Relaxed structures from a DFT study of Mo vacancy in Mo5Si3 (I4/mcm)

They can include metastable forms and reference structures, such as a clean host or a free molecule. Learned potentials proposed many of the starting structures, and made any amorphous part.

A periodic cell (Mo79Si48), relaxed in r2SCAN:
127
Lattice="9.6412 -9.6412 0 -9.6412 -9.6412 0 9.6412 0 -9.7875" pbc="T T T"
Si 8.006 -16.065 -9.786
Mo 12.283 -15.213 -9.781
Si 6.411 -11.237 -9.781
Si 16.063 -11.25 -9.781
Mo 17.123 -8.906 -9.783
Si 3.185 -8.04 -9.755
Mo 15.191 -6.972 -9.785
Mo 8.898 -2.137 -9.784
Mo 9.634 -14.47 -8.566
Si 4.81 -14.448 -8.569
Mo 4.808 -9.599 -8.57
Si 9.633 -9.631 -8.57
Mo 14.45 -9.636 -8.57
Si 4.794 -4.834 -8.568
Mo 9.624 -4.808 -8.568
Si 0.086 -9.603 -8.549
Si 6.432 -17.666 -7.346
Mo 8.911 -17.122 -7.347
Mo 6.955 -15.182 -7.347
Mo 2.66 -13.68 -7.347
Mo 12.279 -13.729 -7.347
Si 8.012 -12.849 -7.347
Mo 5.508 -12.274 -7.347
Mo 0.749 -11.776 -7.347
Mo 10.368 -11.789 -7.347
Si 12.838 -11.252 -7.346
Si 3.127 -11.094 -7.347
Mo 7.475 -10.377 -7.347
Mo 11.794 -8.887 -7.347
Si 6.453 -8.024 -7.346
Mo 8.906 -7.469 -7.347
Mo 4.095 -7.008 -7.347
Mo 13.708 -6.969 -7.347
Si 1.621 -6.507 -7.347
Si 11.246 -6.41 -7.347
Mo 6.948 -5.564 -7.347
Si 8.017 -3.197 -7.347
Mo 5.551 -2.661 -7.346
Mo 7.486 -0.735 -7.346
Mo 9.634 -14.47 -6.128
Si 4.81 -14.448 -6.124
Si 0.086 -9.603 -6.144
Mo 4.809 -9.599 -6.123
Si 9.633 -9.631 -6.123
Mo 14.45 -9.636 -6.123
Si 4.794 -4.834 -6.126
Mo 9.624 -4.809 -6.126
Mo 5.55 -16.613 -4.908
Si 8.006 -16.065 -4.908
Mo 2.652 -15.191 -4.904
Mo 6.969 -13.704 -4.893
Si 1.601 -12.843 -4.905
Si 11.241 -12.849 -4.903
Mo 4.07 -12.292 -4.903
Mo -0.743 -11.778 -4.91
Mo 8.88 -11.792 -4.905
Si 6.411 -11.237 -4.912
Mo 11.79 -10.374 -4.9
Mo -2.159 -8.906 -4.911
Mo 7.474 -8.895 -4.898
Si 3.184 -8.04 -4.939
Si 12.843 -8.02 -4.9
Mo 0.714 -7.481 -4.891
Mo 10.372 -7.471 -4.9
Mo 5.56 -6.973 -4.878
Si 8.021 -6.422 -4.898
Mo 2.641 -5.573 -4.913
Mo 6.96 -4.075 -4.901
Mo 4.063 -2.661 -4.903
Si 6.421 -1.609 -4.912
Mo 2.145 -10.38 -4.847
Mo -0.012 -14.452 -3.674
Si 4.806 -14.455 -3.676
Mo -4.831 -9.636 -3.677
Si -0.012 -9.637 -3.68
Mo 4.814 -9.626 -3.671
Si 9.629 -9.633 -3.675
Mo -0.019 -4.809 -3.679
Si 4.803 -4.815 -3.678
Mo 2.145 -18.519 -2.468
Mo 2.648 -13.711 -2.45
Si -1.621 -12.836 -2.467
Mo -4.094 -12.295 -2.455
Mo 5.547 -12.295 -2.451
Si 3.193 -11.24 -2.464
Mo -2.17 -10.374 -2.456
Mo 7.471 -10.374 -2.45
Si -3.217 -8.02 -2.468
Mo -0.753 -7.47 -2.454
Mo 8.888 -7.47 -2.452
Mo 4.062 -6.975 -2.461
Si 1.597 -6.417 -2.458
Mo -2.674 -5.549 -2.459
Mo 2.648 -4.07 -2.456
Mo 0.734 -2.155 -2.466
Mo 4.062 -16.616 -2.445
Si 1.598 -16.058 -2.448
Si 8.02 -12.835 -2.439
Mo 0.734 -11.796 -2.44
Mo 2.146 -8.878 -2.438
Si 6.424 -8.02 -2.437
Mo 6.968 -5.549 -2.447
Si 3.194 -1.599 -2.442
Si 4.803 -14.456 -1.228
Mo -0.019 -14.45 -1.227
Mo -4.828 -9.626 -1.234
Si -0.012 -9.632 -1.231
Mo 4.811 -9.636 -1.228
Si 9.629 -9.637 -1.226
Mo -0.012 -4.81 -1.232
Si 4.806 -4.814 -1.23
Mo -7.497 -10.38 -0.059
Mo 0.714 -17.122 -0.014
Mo -2.672 -13.704 -0.013
Si 1.599 -12.849 -0.003
Mo -5.571 -12.292 -0.003
Mo 4.063 -12.302 -0.003
Mo -0.761 -11.793 -0.002
Mo 2.149 -10.374 -0.006
Mo -2.168 -8.895 -0.008
Si 3.202 -8.02 -0.006
Mo 0.731 -7.471 -0.006
Mo -4.081 -6.973 -0.028
Si -1.62 -6.422 -0.009
Mo 2.652 -5.55 -0.002
Mo -2.682 -4.075 -0.005
Si 1.601 -3.202 -0.001
